Relaxed crystal structures

Ta8Ni15Pt8 (P-4m2), no spin, relaxed in r2SCAN:
{"group": "P-4m2", "cell": {"a": 7.379, "c": 7.748}, "sites": [["Ni", "1b", 0.5, 0.5, 0], ["Ni", "2g", 0, 0.5, 0], ["Ni", "4i", 0.2508, 0.2508, 0.5], ["Ta", "1d", 0, 0, 0.5], ["Ta", "1c", 0.5, 0.5, 0.5], ["Ta", "2g", 0, 0.5, 0.503], ["Ta", "4h", 0.2464, 0.2464, 0], ["Ni", "4j", 0.2517, 0, 0.7465], ["Ni", "4k", 0.2496, 0.5, 0.7516], ["Pt", "4j", 0.2463, 0, 0.2473], ["Pt", "4k", 0.2499, 0.5, 0.2487]]}

VNiPt (Imm2), no spin, relaxed in r2SCAN:
{"group": "Imm2", "cell": {"a": 2.667, "b": 3.62, "c": 7.97}, "sites": [["V", "2a", 0, 0, 0], ["Ni", "2a", 0, 0, 0.3439], ["Pt", "2a", 0, 0, 0.6718]]}

TiNi2Pt (P4/mmm), relaxed in r2SCAN:
{"group": "P4/mmm", "cell": {"a": 3.707, "c": 3.691}, "sites": [["Ti", "1a", 0, 0, 0], ["Pt", "1c", 0.5, 0.5, 0], ["Ni", "2e", 0, 0.5, 0.5]]}

HfNi2Pt (P4/mmm), relaxed in r2SCAN:
{"group": "P4/mmm", "cell": {"a": 3.844, "c": 3.746}, "sites": [["Hf", "1a", 0, 0, 0], ["Pt", "1c", 0.5, 0.5, 0], ["Ni", "2e", 0, 0.5, 0.5]]}

TiNi2Pt (Cmcm), relaxed in r2SCAN:
{"group": "Cmcm", "cell": {"a": 5.278, "b": 9.039, "c": 4.248}, "sites": [["Ti", "4c", 0, 0.1611, 0.25], ["Ni", "8g", 0.2508, 0.4214, 0.25], ["Pt", "4c", 0, 0.6639, 0.25]]}

WNiPt (Pnma), relaxed in r2SCAN:
{"group": "Pnma", "cell": {"a": 5.38, "b": 3.853, "c": 7.952}, "sites": [["W", "4c", 0.1132, 0.25, 0.245], ["Ni", "4c", 0.1278, 0.25, 0.9134], ["Pt", "4c", 0.1422, 0.25, 0.5828]]}

WNiPt (C2/c), relaxed in r2SCAN:
{"group": "C2/c", "cell": {"a": 4.69, "b": 7.954, "c": 4.727, "beta": 110.67}, "sites": [["W", "4e", 0, 0.2464, 0.25], ["Ni", "4e", 0, 0.9183, 0.25], ["Pt", "4e", 0, 0.5872, 0.25]]}

W4Ni5Pt3 (P2), relaxed in r2SCAN:
{"group": "P2", "cell": {"a": 4.642, "b": 7.894, "c": 4.662, "beta": 110.05}, "sites": [["W", "1a", 0, 0.2464, 0], ["W", "1c", 0.5, 0.7328, 0], ["W", "1b", 0, 0.7446, 0.5], ["W", "1d", 0.5, 0.2492, 0.5], ["Ni", "1a", 0, 0.5794, 0], ["Ni", "1a", 0, 0.9039, 0], ["Ni", "1c", 0.5, 0.4171, 0], ["Ni", "1b", 0, 0.0787, 0.5], ["Ni", "1d", 0.5, 0.5744, 0.5], ["Pt", "1c", 0.5, 0.0813, 0], ["Pt", "1b", 0, 0.4156, 0.5], ["Pt", "1d", 0.5, 0.9052, 0.5]]}

WNiPt (Ama2), relaxed in r2SCAN:
{"group": "Ama2", "cell": {"a": 4.384, "b": 4.667, "c": 8.055}, "sites": [["W", "4b", 0.25, 0.186, 0], ["Ni", "4b", 0.25, 0.1703, 0.3415], ["Pt", "4b", 0.25, 0.1832, 0.6758]]}

WNiPt (Ama2), relaxed in r2SCAN:
{"group": "Ama2", "cell": {"a": 8.801, "b": 4.662, "c": 8.036}, "sites": [["W", "4a", 0, 0, -0.0017], ["Ni", "4a", 0, 0, 0.3401], ["Pt", "4a", 0, 0, 0.6733], ["W", "4b", 0.25, 0.3555, 0], ["Ni", "4b", 0.25, 0.3428, 0.3417], ["Pt", "4b", 0.25, 0.3534, 0.6746]]}

WNiPt (P21/m), relaxed in r2SCAN:
{"group": "P2_1/m", "cell": {"a": 4.696, "b": 4.391, "c": 4.62, "beta": 120.01}, "sites": [["W", "2e", 0.1845, 0.25, 0.0095], ["Ni", "2e", 0.5076, 0.25, 0.6644], ["Pt", "2e", 0.8267, 0.25, 0.3334]]}
